Relaxed crystal structures

Ca2WO5 (P21/c), relaxed in r2SCAN:
{"group": "P2_1/c", "cell": {"a": 7.435, "b": 5.285, "c": 11.062, "beta": 109.11}, "sites": [["Ca", "4e", 0.1542, 0.0812, 0.3137], ["Ca", "4e", 0.3406, 0.5103, 0.1292], ["W", "2a", 0, 0, 0], ["W", "2b", 0.5, 0, 0], ["O", "4e", 0.0055, 0.229, 0.6126], ["O", "4e", 0.1139, 0.7033, 0.6457], ["O", "4e", 0.2511, 0.1277, 0.0003], ["O", "4e", 0.3929, 0.6926, 0.9276], ["O", "4e", 0.4438, 0.1538, 0.8332]]}
